Relaxed point defects in BaTiO3 (P4mm)

Each is one defect in a periodic cell, named by the atoms that it adds and removes. Nearby atoms may have rearranged, and its site needn't be the most stable one. Unless it was free, the lattice is the bulk crystal's, which may come from another functional.

Mn in place of one Ti atom (Ba12MnO36Ti11, charge +3, atomic moments summing to 1.9 μB), loosely relaxed in r2SCAN:
60
Lattice="-3.9724 -7.9447 -4.1127 3.9724 -7.9447 4.1127 -7.9447 3.9724 4.1127" pbc="T T T"
Ti -6.077 -5.966 -2.142
O -1.981 -11.896 -2.028
O -3.951 -9.898 -2.015
O -5.916 -7.922 -2.006
O -1.984 -7.742 -2.048
O -7.92 -5.963 -2.011
O -3.745 -5.959 -2.031
O -1.983 -4.173 -2.041
Ba -0.025 -11.908 -0.026
Ba -3.949 -7.922 -0.016
Ba -0.047 -7.933 -0.029
Ba -7.925 -3.986 -0.037
Ba -3.953 -3.995 -0.016
O -1.946 -13.902 0.136
O -5.959 -9.92 0.064
O -1.983 -9.917 0.1
O -5.939 -5.953 0.107
O -9.93 -5.93 0.136
O -5.991 -1.994 0.147
O -1.971 -1.998 0.095
O -1.979 -5.956 0.221
Mn -9.927 -1.983 1.773
Ti -5.976 -9.928 1.867
Ti -2.019 -9.929 1.954
Ti -9.916 -6.059 1.964
Ti -5.951 -5.957 1.955
Ti -1.999 -5.964 2.002
Ti -5.839 -1.99 1.97
Ti -1.916 -2 1.951
O -5.968 -11.906 2.11
O -1.944 -11.928 2.118
O 0.029 -9.963 2.122
O -7.928 -9.93 2.09
O -3.972 -9.941 2.101
O -1.967 -7.961 2.143
O 1.99 -7.959 2.095
O -5.97 -7.947 2.107
O -3.987 -5.953 2.134
O 0.051 -5.957 2.139
O -7.968 -5.933 2.107
O -5.997 -3.961 2.129
O -1.963 -3.937 2.132
O -8.157 -1.992 2.07
O -3.991 -1.982 2.091
O -5.991 -0.01 2.133
Ba -0.015 -7.951 4.1
Ba -3.964 -7.937 4.076
Ba -3.98 -3.985 4.075
Ba -0.002 -3.977 4.105
Ba -7.978 -0.031 4.076
Ba -3.965 0.007 4.078
O -5.957 -9.927 4.225
O -5.98 -1.99 4.226
O -5.968 -5.99 4.265
O -1.997 -5.961 4.259
Ti -2.068 -5.963 6.09
Ti -6 -5.859 6.089
Ti -5.98 -1.989 6.065
O -3.983 -5.986 6.233
Ba -3.987 -3.975 8.193

Mn in place of one Ti atom (Ba12MnO36Ti11, charge -3, atomic moments summing to 3.9 μB), loosely relaxed in r2SCAN:
60
Lattice="-3.9724 -7.9447 -4.1127 3.9724 -7.9447 4.1127 -7.9447 3.9724 4.1127" pbc="T T T"
Ti -5.938 -5.953 -2.133
O -1.992 -11.942 -2.009
O -3.963 -9.958 -2.019
O -1.988 -8.062 -2.022
O -5.98 -7.936 -2.023
O -7.979 -5.951 -1.996
O -4.084 -5.953 -1.999
Ba -3.973 -11.901 -0.01
O -5.954 -9.924 0.007
Ba -3.964 -7.945 -0.028
Ba -7.962 -3.967 -0.002
Ba -3.946 -3.982 -0.024
O -2 -13.896 0.085
O -1.968 -9.943 0.096
O -9.934 -5.987 0.076
O -5.969 -5.945 0.098
O -5.939 -1.996 0.066
O -1.982 -1.972 0.095
O -1.99 -5.969 0.182
Ti -1.981 -9.928 1.987
Ti -5.948 -5.959 1.984
Ti -1.98 -5.965 2.017
Ti -9.931 -5.95 1.976
Mn -9.921 -1.988 2.017
Ti -5.971 -1.989 1.971
Ti -1.994 -1.99 2.042
O -2.014 -11.907 2.102
O 1.982 -11.801 2.096
Ti -5.942 -9.929 2.068
O -3.962 -9.925 2.066
O -0.01 -9.909 2.097
O -2.002 -7.953 2.122
O -5.96 -7.932 2.059
O 1.977 -7.914 2.108
O -7.937 -5.985 2.11
O -3.984 -5.967 2.134
O -0.006 -5.961 2.127
O -5.948 -3.975 2.083
O -1.997 -3.976 2.111
O -7.834 -1.991 2.111
O -3.956 -1.993 2.108
O -5.951 0.003 2.08
O -5.967 -9.931 3.973
Ba -7.937 -11.913 4.111
Ba -7.93 -7.956 4.107
Ba -3.992 -7.957 4.121
Ba 0.014 -7.957 4.105
Ba -7.954 -3.96 4.085
Ba -3.968 -3.964 4.11
Ba -7.967 -0.01 4.086
Ba -3.961 -0.007 4.101
O -1.987 -5.971 4.212
O -5.966 -5.931 4.196
O -5.956 -1.984 4.209
Ti -5.948 -5.966 6.106
Ti -1.97 -5.959 6.106
Ti -5.948 -1.984 6.095
O -3.975 -5.932 6.223
O -1.991 -3.982 6.167
O -3.993 -1.986 6.182

Mn in place of one Ti atom (Ba12MnO36Ti11, charge -2, atomic moments summing to 4.8 μB), loosely relaxed in r2SCAN:
60
Lattice="-3.9724 -7.9447 -4.1127 3.9724 -7.9447 4.1127 -7.9447 3.9724 4.1127" pbc="T T T"
Ti -5.937 -5.964 -2.15
O -1.984 -11.945 -1.994
O -3.963 -9.959 -2.014
O -1.983 -8.067 -2.013
O -5.975 -7.932 -2.005
O -7.979 -5.945 -1.992
O -4.09 -5.946 -1.999
O -5.949 -9.922 0.041
Ba -3.967 -7.948 -0.033
Ba -7.972 -3.968 -0.014
Ba -3.947 -3.982 -0.034
O -2.005 -13.896 0.099
O -1.969 -9.943 0.11
O -9.939 -5.988 0.086
O -5.97 -5.94 0.113
O -5.938 -1.995 0.085
O -1.98 -1.97 0.131
O -1.994 -5.967 0.182
Ti -1.983 -9.938 1.967
Ti -9.944 -5.951 1.959
Ti -5.962 -5.965 1.967
Ti -1.987 -5.97 1.996
Mn -9.928 -1.995 2.002
Ti -5.979 -2 1.955
Ti -2.004 -1.995 2.027
O -5.955 -11.922 2.066
O -2.01 -11.892 2.115
O 1.986 -11.792 2.107
Ti -5.956 -9.94 2.061
O -3.957 -9.921 2.064
O -0.01 -9.902 2.097
O -5.947 -7.922 2.069
O -1.995 -7.948 2.134
O 1.985 -7.906 2.123
O -7.923 -5.983 2.104
O -3.979 -5.964 2.129
O -0.01 -5.96 2.121
O -5.932 -3.97 2.101
O -1.99 -3.976 2.126
O -7.83 -1.986 2.1
O -3.947 -1.989 2.109
O -5.938 0.009 2.098
O -5.959 -9.928 3.971
Ba -7.937 -11.907 4.1
Ba -7.93 -7.966 4.095
Ba -3.995 -7.963 4.108
Ba 0.012 -7.956 4.097
Ba -7.96 -3.962 4.073
Ba -3.968 -3.96 4.104
Ba -0.005 -3.965 4.098
Ba -7.97 -0.012 4.075
Ba -3.968 -0.015 4.097
O -1.991 -5.973 4.225
O -5.965 -5.929 4.208
O -5.964 -1.985 4.22
Ti -5.953 -5.969 6.084
Ti -1.973 -5.973 6.085
Ti -5.958 -1.984 6.08
O -3.966 -5.928 6.219
O -3.984 -1.984 6.178

Mn in place of one Ti atom (Ba12MnO36Ti11, charge +2, atomic moments summing to 2.8 μB), loosely relaxed in r2SCAN:
60
Lattice="-3.9724 -7.9447 -4.1127 3.9724 -7.9447 4.1127 -7.9447 3.9724 4.1127" pbc="T T T"
Ti -6.071 -5.965 -2.123
O -1.981 -11.901 -2.019
O -3.956 -9.913 -2.016
O -5.917 -7.927 -1.99
O -7.915 -5.964 -2.012
O -3.756 -5.96 -1.968
Ba -3.948 -7.931 -0.011
Ba -0.034 -7.934 -0.027
Ba -7.948 -3.971 -0.03
Ba -3.943 -3.982 -0.013
Ba -0.03 -3.999 -0.027
O -5.955 -9.924 0.08
O -1.987 -9.923 0.122
O -9.935 -5.962 0.095
O -5.94 -5.951 0.103
O -5.989 -1.99 0.146
O -1.973 -1.989 0.114
O -1.945 -13.904 0.152
O -1.979 -5.956 0.176
Ti -5.98 -9.934 1.889
Ti -9.915 -5.994 1.925
Mn -9.928 -1.984 1.887
Ti -1.922 -1.996 1.949
Ti -2.021 -9.938 1.961
Ti -5.949 -5.958 1.955
Ti -2.003 -5.97 1.984
O -9.931 -3.911 2.05
Ti -5.851 -1.988 1.976
O -9.928 -0.059 2.049
O -5.965 -11.915 2.102
O -1.942 -11.926 2.127
O -7.922 -9.931 2.095
O -3.969 -9.942 2.107
O 0.029 -9.949 2.111
O 1.993 -7.952 2.096
O -5.969 -7.941 2.098
O -1.965 -7.949 2.131
O -3.98 -5.951 2.117
O 0.039 -5.959 2.132
O -7.962 -5.945 2.092
O -5.997 -3.955 2.112
O -1.968 -3.946 2.127
O -8.142 -1.989 2.125
O -3.996 -1.979 2.095
O -5.993 -0.01 2.12
Ba -3.972 -7.95 4.074
Ba -0.005 -7.953 4.089
Ba -7.965 -7.948 4.081
Ba -3.98 -3.979 4.075
Ba -0.001 -3.982 4.091
Ba -3.98 0.001 4.084
O -5.969 -5.954 4.22
O -1.99 -5.963 4.239
O -5.976 -1.988 4.218
O -5.96 -9.928 4.281
Ti -5.999 -5.928 6.049
Ti -2.062 -5.965 6.074
Ti -5.987 -1.99 6.057
O -3.976 -5.972 6.211
Ba -3.985 -3.962 8.192

Mn in place of one Ti atom (Ba26MnO78Ti25, charge +1, atomic moments summing to 2 μB), relaxed in r2SCAN:
130
Lattice="11.9171 3.9724 0 0 11.9171 -4.1127 3.9724 0 12.338" pbc="T T T"
Ti 1.979 9.922 -2.151
Ti 5.945 9.916 -2.155
Ti 9.924 9.913 -2.151
Ti 9.936 13.891 -2.155
O 5.948 7.94 -1.999
O 1.977 7.958 -2.003
O 3.959 9.927 -1.997
O 7.935 9.925 -2.001
O 11.911 9.926 -1.997
O 5.943 11.915 -1.996
O 9.922 11.916 -1.998
O 1.977 11.95 -1.999
O 7.92 13.898 -2.005
O 11.906 13.901 -1.997
Ba 0.014 0.021 0.005
Ba 3.941 3.932 -0.001
Ba 7.935 3.964 -0.021
Ba 3.959 7.934 -0.022
Ba 7.936 7.935 -0.02
Ba 11.926 7.903 0.004
Ba 3.954 11.915 -0.034
Ba 7.935 11.909 -0.024
Ba 11.91 11.905 -0.019
O 5.947 1.979 0.121
O 1.978 5.948 0.119
O 5.951 5.949 0.124
O 9.923 5.949 0.122
O 1.976 9.929 0.117
O 5.948 9.923 0.122
O 9.925 9.921 0.12
O 9.92 13.895 0.119
O 1.978 1.981 0.201
Mn 1.975 1.969 2.022
Ti 5.955 1.975 1.959
Ti 1.966 5.923 1.959
Ti 9.906 5.949 1.961
Ti 5.925 5.952 1.957
Ti 1.972 9.916 1.956
Ti 5.941 9.927 1.956
Ti 9.918 9.924 1.957
Ti 9.919 13.898 1.955
O 3.921 1.981 2.109
O 1.98 3.95 2.114
O 5.948 3.965 2.117
O 9.926 3.967 2.119
O 7.959 5.949 2.109
O 3.973 5.952 2.112
O 11.96 5.951 2.11
O 1.98 7.933 2.109
O 5.954 7.931 2.116
O 9.93 7.932 2.118
O 3.966 9.92 2.111
O 7.941 9.92 2.113
O 11.914 9.923 2.115
O 5.95 11.908 2.112
O 9.924 11.905 2.113
O 11.91 13.895 2.111
Ba 3.953 3.957 4.081
Ba 7.935 3.964 4.089
Ba 11.915 3.971 4.082
Ba 3.958 7.938 4.091
Ba 7.936 7.939 4.09
Ba 11.912 7.93 4.08
Ba 3.959 11.906 4.088
Ba 7.937 11.907 4.089
Ba 11.907 11.909 4.09
O 1.977 1.98 4.209
O 5.943 1.978 4.228
O 9.928 5.95 4.231
O 5.952 5.951 4.232
O 5.947 9.925 4.237
O 9.922 9.923 4.237
O 13.896 9.92 4.232
O 9.92 13.897 4.238
O 13.895 13.898 4.235
Ti 5.942 1.98 6.063
Ti 5.943 5.949 6.068
Ti 13.889 5.948 6.06
Ti 9.92 5.953 6.069
Ti 5.946 9.923 6.075
Ti 9.916 9.926 6.073
Ti 13.889 9.921 6.069
Ti 9.918 13.892 6.076
Ti 13.896 13.897 6.074
O 3.964 1.978 6.219
O 7.935 1.978 6.223
O 5.949 3.962 6.225
O 9.924 3.963 6.226
O 13.895 3.967 6.218
O 7.938 5.95 6.221
O 3.966 5.95 6.223
O 11.912 5.951 6.219
O 5.949 7.936 6.227
O 9.923 7.936 6.227
O 13.895 7.934 6.219
O 3.965 9.928 6.229
O 7.936 9.927 6.227
O 11.912 9.923 6.227
O 5.949 11.916 6.227
O 9.921 11.911 6.228
O 13.897 11.91 6.225
O 11.909 13.898 6.227
Ba 3.958 3.966 8.201
Ba 7.937 3.968 8.2
Ba 11.909 3.965 8.201
Ba 3.965 7.937 8.203
Ba 7.934 7.936 8.201
Ba 11.909 7.933 8.201
Ba 7.911 11.934 8.229
Ba 11.906 11.908 8.204
O 5.947 1.979 8.345
O 9.923 5.95 8.349
O 13.898 5.95 8.344
O 5.948 9.928 8.349
O 9.921 9.923 8.348
O 13.896 9.922 8.35
O 13.894 13.898 8.35
O 5.949 5.949 8.352
Ti 5.947 1.972 10.168
Ti 5.946 5.937 10.188
Ti 9.915 5.942 10.186
Ti 13.892 5.945 10.186
O 3.97 1.98 10.335
O 7.929 1.979 10.335
O 5.948 3.964 10.339
O 9.92 3.967 10.34
O 13.898 3.967 10.339
O 7.935 5.953 10.342
O 11.912 5.952 10.338
O 13.898 7.938 10.339

Mn in place of one Ti atom (Ba26MnO78Ti25, charge -1, atomic moments summing to 3.9 μB), loosely relaxed in r2SCAN:
130
Lattice="11.9171 3.9724 0 0 11.9171 -4.1127 3.9724 0 12.338" pbc="T T T"
O 5.982 13.9 -4.023
Ti 5.954 9.931 -2.16
Ti 9.928 9.924 -2.152
Ti 1.976 9.955 -2.154
Ti 9.916 13.905 -2.162
O 1.986 7.917 -2.001
O 5.96 7.933 -2.002
O 3.988 9.912 -2.007
O 7.954 9.91 -2.005
O 11.915 9.914 -2
O 1.984 11.852 -1.997
O 5.991 11.892 -2.011
O 9.936 11.898 -2.007
O 7.981 13.887 -1.996
O 11.916 13.885 -2.003
Ba 0.015 0.025 -0.002
Ba 3.944 3.948 -0.004
Ba 7.94 3.974 -0.028
Ba 3.964 7.939 -0.026
Ba 7.938 7.945 -0.028
Ba 11.931 7.919 -0.005
Ba 3.974 11.916 -0.038
Ba 7.947 11.914 -0.029
Ba 11.915 11.913 -0.027
O 1.978 5.968 0.107
O 5.949 5.963 0.104
O 9.899 5.961 0.092
O 1.983 9.925 0.115
O 5.954 9.937 0.115
O 9.923 9.934 0.114
O 9.932 13.905 0.125
O 1.98 1.986 0.192
Ti 5.945 1.984 1.947
Ti 5.96 5.955 1.949
Mn 1.979 1.988 2.048
Ti 1.98 5.934 1.958
Ti 9.932 5.959 1.951
Ti 1.979 9.919 1.954
Ti 5.951 9.932 1.957
Ti 9.921 9.927 1.955
Ti 9.925 13.902 1.964
O 4.098 1.982 2.13
O 1.978 4.04 2.119
O 5.981 3.987 2.1
O 9.9 3.958 2.101
O 3.967 5.978 2.11
O 7.9 5.977 2.119
O 11.781 5.965 2.134
O 1.979 7.976 2.118
O 5.947 7.966 2.11
O 9.889 7.973 2.108
O 3.968 9.948 2.109
O 7.93 9.953 2.113
O 11.896 9.952 2.111
O 5.951 11.931 2.116
O 9.922 11.932 2.116
O 11.913 13.916 2.115
Ba 3.973 3.974 4.074
Ba 7.94 3.974 4.084
Ba 11.903 3.973 4.076
Ba 3.966 7.95 4.086
Ba 11.899 7.946 4.079
Ba 7.928 7.95 4.089
Ba 3.965 11.923 4.085
Ba 7.938 11.92 4.095
Ba 11.912 11.923 4.089
O 1.981 1.988 4.152
O 5.983 1.986 4.237
O 5.946 5.958 4.24
O 9.894 5.961 4.243
O 5.951 9.938 4.241
O 9.922 9.934 4.239
O 13.896 9.944 4.233
O 9.927 13.904 4.24
O 13.904 13.915 4.233
Ti 13.896 5.957 6.04
Ti 5.96 1.985 6.065
Ti 5.947 5.957 6.08
Ti 9.912 5.959 6.076
Ti 5.948 9.934 6.088
Ti 9.918 9.934 6.083
Ti 13.896 9.934 6.07
Ti 9.927 13.903 6.089
Ti 13.901 13.909 6.079
O 3.962 1.992 6.197
O 7.943 1.993 6.234
O 5.953 3.972 6.23
O 9.927 3.979 6.231
O 13.899 3.997 6.201
O 3.967 5.955 6.228
O 7.937 5.958 6.235
O 11.925 5.963 6.199
O 5.952 7.943 6.228
O 9.925 7.945 6.231
O 13.9 7.937 6.2
O 3.971 9.934 6.229
O 7.942 9.932 6.231
O 11.917 9.93 6.226
O 5.955 11.918 6.236
O 9.929 11.915 6.229
O 13.904 11.917 6.226
O 11.922 13.903 6.219
Ba 3.965 3.965 8.201
Ba 7.939 3.969 8.212
Ba 11.915 3.977 8.197
Ba 3.971 7.944 8.207
Ba 7.935 7.944 8.209
Ba 11.916 7.936 8.197
Ba 7.918 11.941 8.224
Ba 11.917 11.911 8.201
O 5.952 5.947 8.346
O 9.928 5.955 8.341
O 13.903 5.958 8.335
O 5.956 9.917 8.329
O 9.933 9.923 8.335
O 13.904 9.918 8.338
O 13.905 13.899 8.33
O 5.95 1.984 8.354
Ti 5.95 1.987 10.192
Ti 5.949 5.964 10.196
Ti 9.92 5.955 10.19
Ti 13.894 5.958 10.192
O 3.972 1.981 10.341
O 7.94 1.982 10.344
O 5.955 3.957 10.347
O 9.928 3.968 10.341
O 13.904 3.973 10.337
O 7.946 5.945 10.335
O 11.915 5.952 10.326
O 13.905 7.935 10.336

Mn in place of one Ti atom (Ba26MnO78Ti25, atomic moments summing to 2.9 μB), relaxed in r2SCAN:
130
Lattice="11.9171 3.9724 0 0 11.9171 -4.1127 3.9724 0 12.338" pbc="T T T"
Ti 1.968 9.915 -2.144
Ti 5.941 9.92 -2.149
Ti 9.917 9.915 -2.146
Ti 9.909 13.892 -2.15
O 1.973 7.949 -2
O 5.942 7.935 -1.995
O 3.956 9.927 -1.994
O 7.933 9.921 -1.997
O 11.909 9.921 -1.995
O 5.944 11.909 -1.994
O 9.921 11.908 -1.996
O 1.975 11.959 -1.998
O 7.928 13.894 -2.002
O 11.909 13.899 -1.995
Ba 0.007 0.013 0.005
Ba 3.935 3.937 0.001
Ba 7.929 3.961 -0.019
Ba 3.957 7.931 -0.019
Ba 7.931 7.933 -0.021
Ba 11.923 7.907 0.002
Ba 3.95 11.909 -0.029
Ba 7.93 11.906 -0.023
Ba 11.902 11.903 -0.019
O 5.941 1.976 0.122
O 1.972 5.946 0.122
O 5.945 5.946 0.124
O 9.923 5.949 0.126
O 1.972 9.923 0.117
O 5.945 9.921 0.123
O 9.919 9.918 0.123
O 9.916 13.893 0.122
O 1.975 1.979 0.206
Mn 1.964 1.966 2.029
Ti 5.92 1.974 1.963
Ti 1.965 5.924 1.966
Ti 5.931 5.944 1.962
Ti 9.911 5.948 1.968
Ti 1.969 9.913 1.961
Ti 5.94 9.92 1.962
Ti 9.915 9.92 1.962
Ti 9.915 13.893 1.961
O 3.94 1.98 2.113
O 1.977 3.945 2.114
O 5.946 3.963 2.118
O 9.924 3.966 2.12
O 3.961 5.946 2.116
O 7.948 5.948 2.11
O 11.956 5.952 2.114
O 1.973 7.931 2.112
O 5.948 7.933 2.117
O 9.925 7.932 2.12
O 3.96 9.919 2.114
O 7.934 9.92 2.115
O 11.907 9.92 2.117
O 5.946 11.909 2.117
O 9.919 11.907 2.116
O 11.906 13.892 2.115
Ba 3.951 3.956 4.085
Ba 7.93 3.961 4.09
Ba 11.908 3.966 4.083
Ba 3.956 7.935 4.091
Ba 7.93 7.936 4.093
Ba 11.908 7.93 4.086
Ba 3.953 11.903 4.089
Ba 7.933 11.904 4.093
Ba 11.903 11.906 4.094
O 1.975 1.978 4.201
O 5.942 1.976 4.229
O 5.946 5.948 4.233
O 9.922 5.949 4.231
O 5.944 9.923 4.237
O 9.917 9.922 4.238
O 13.89 9.919 4.232
O 9.915 13.893 4.238
O 13.89 13.895 4.236
Ti 5.942 1.975 6.067
Ti 5.939 5.946 6.074
Ti 9.914 5.949 6.074
Ti 13.886 5.946 6.061
Ti 5.94 9.922 6.078
Ti 9.911 9.924 6.08
Ti 13.885 9.921 6.075
Ti 9.913 13.892 6.08
Ti 13.89 13.897 6.08
O 3.957 1.976 6.219
O 7.931 1.977 6.226
O 5.946 3.961 6.23
O 9.918 3.964 6.228
O 13.891 3.966 6.22
O 3.96 5.948 6.226
O 7.934 5.948 6.225
O 11.91 5.949 6.22
O 5.945 7.934 6.23
O 9.918 7.934 6.23
O 13.891 7.93 6.22
O 3.962 9.923 6.23
O 7.931 9.923 6.23
O 11.907 9.922 6.229
O 5.945 11.912 6.231
O 9.916 11.909 6.233
O 13.891 11.907 6.228
O 11.905 13.894 6.229
Ba 3.954 3.964 8.201
Ba 7.933 3.964 8.205
Ba 11.902 3.961 8.203
Ba 3.956 7.935 8.205
Ba 7.929 7.935 8.206
Ba 11.902 7.933 8.203
Ba 7.905 11.928 8.228
Ba 11.9 11.907 8.207
O 5.943 1.975 8.349
O 9.918 5.947 8.349
O 13.891 5.948 8.343
O 9.915 9.921 8.349
O 13.892 9.918 8.349
O 13.891 13.895 8.349
O 5.945 5.947 8.352
O 5.944 9.926 8.352
Ti 5.941 1.972 10.177
Ti 5.94 5.938 10.193
Ti 9.91 5.944 10.192
Ti 13.887 5.946 10.187
O 3.965 1.976 10.341
O 7.926 1.976 10.342
O 5.945 3.958 10.344
O 9.914 3.962 10.345
O 13.893 3.964 10.342
O 7.929 5.949 10.344
O 11.906 5.949 10.34
O 13.895 7.933 10.343
